Relaxed point defects in AgGa5Se8 (P1)

Each is one defect in a periodic cell, named by the atoms that it adds and removes. Nearby atoms may have rearranged, and its site needn't be the most stable one. Unless it was free, the lattice is the bulk crystal's, which may come from another functional.

One Ag vacancy (Ag8Ga45Se72, charge -1), relaxed in r2SCAN+rVV10:
125
Lattice="13.9555 2.8104 -5.45 2.7913 14.019 -5.4502 5.5977 11.1904 10.9077" pbc="T T T"
Se 15.326 15.497 -9.502
Ga 11.128 14.171 -8.14
Se 15.35 12.474 -7.033
Se 12.551 15.66 -6.97
Se 15.352 18.068 -7.018
Se 12.532 10.046 -6.95
Se 9.695 12.664 -6.835
Ag 13.947 8.397 -5.456
Ga 8.32 8.508 -5.46
Ag 13.966 14.034 -5.466
Ga 16.696 16.866 -5.51
Ga 11.235 5.626 -5.438
Ga 11.185 11.268 -5.416
Ga 8.312 14.116 -5.438
Ga 11.2 16.863 -5.422
Se 6.857 7.168 -4.053
Se 4.263 15.38 -4.112
Se 9.745 4.238 -4.002
Se 9.753 9.835 -4
Se 4.415 9.856 -3.953
Se 15.568 9.86 -3.974
Se 6.858 12.761 -4.047
Se 9.762 15.445 -3.993
Se 15.58 15.458 -3.96
Se 18.025 18.368 -4.049
Se 15.577 21.059 -3.963
Se 12.373 7.011 -3.886
Se 12.396 12.628 -3.896
Se 12.394 18.223 -3.887
Ga 13.963 5.516 -2.854
Ga 2.752 11.184 -2.854
Ga 13.957 11.168 -2.792
Ga 13.961 16.763 -2.792
Ga 8.327 5.753 -2.701
Ga 8.33 11.368 -2.7
Ga 8.328 16.97 -2.692
Ga 19.502 22.557 -2.675
Se 1.408 4.045 -1.564
Se 12.572 9.65 -1.567
Se 12.58 15.252 -1.553
Se 12.576 20.853 -1.557
Se 4.234 1.502 -1.455
Se 4.236 7.106 -1.457
Se 15.396 7.082 -1.474
Se 9.736 7.237 -1.501
Se 4.229 12.705 -1.465
Se 9.745 12.842 -1.495
Se 9.735 18.448 -1.484
Se 6.902 4.24 -1.385
Se 6.904 9.85 -1.388
Se 15.408 12.71 -1.446
Se 6.886 15.442 -1.416
Se 18.07 15.446 -1.379
Se 15.41 18.311 -1.444
Se 18.064 21.046 -1.37
Ga 13.92 8.438 -0.058
Ga 2.733 8.466 -0.061
Ga 2.708 2.802 -0.023
Ag 11.168 5.607 -0.011
Ga 5.522 5.686 0.009
Ga 8.389 8.453 0.035
Ag 11.171 11.211 -0.004
Ga 5.524 11.306 -0.001
Ga 16.705 11.299 0.023
Ga 8.383 14.064 0.026
Ga 13.927 14.065 -0.023
Ag 11.177 16.819 -0.003
Ga 5.533 16.895 -0.006
Ga 16.707 16.9 0.025
Ga 13.92 19.665 -0.029
Ga 16.712 22.514 0.028
Ga 8.401 19.681 0.059
Ga 19.561 19.653 0.058
Ga 19.6 25.307 0.064
Se 4.056 4.342 1.404
Se 15.236 9.94 1.407
Se 4.066 9.956 1.402
Se 15.262 15.552 1.433
Se 15.249 21.16 1.424
Se 6.96 7.022 1.46
Se 6.963 12.63 1.456
Se 12.781 12.649 1.494
Se 18.132 12.625 1.472
Se 6.966 18.226 1.453
Se 18.146 18.21 1.488
Se 12.78 18.26 1.499
Se 18.154 23.846 1.466
Se 12.771 23.852 1.517
Se 9.602 9.804 1.562
Se 9.597 15.414 1.554
Se 9.601 21.049 1.585
Ga 11.17 8.348 2.663
Ga 11.163 13.961 2.665
Ga 11.166 19.579 2.674
Ga 5.537 8.549 2.763
Ga 5.537 14.151 2.763
Ga 16.75 14.172 2.826
Ga 16.718 19.744 2.779
Se 9.783 12.439 3.891
Se 9.779 18.053 3.885
Se 12.604 9.896 4.017
Se 6.95 10.026 3.954
Se 12.616 15.502 4.001
Se 6.948 15.634 3.956
Se 12.608 21.126 4.002
Se 6.945 21.234 3.955
Se 4.112 7.033 4.068
Se 15.278 12.627 4.066
Se 18.202 15.47 4.12
Se 15.297 18.228 4.071
Se 9.701 23.821 4.066
Ga 11.107 11.246 5.437
Ag 8.381 14 5.448
Ga 11.125 16.858 5.407
Ga 11.069 22.483 5.39
Ag 8.388 8.403 5.451
Ga 5.609 11.241 5.505
Ga 13.923 14.084 5.46
Ag 8.393 19.632 5.451
Se 12.452 12.751 6.868
Se 10 15.445 6.938
Se 6.825 12.597 7.012
Se 6.822 18.212 7.01
Ga 8.378 16.748 8.119
Ga 8.338 11.107 8.17
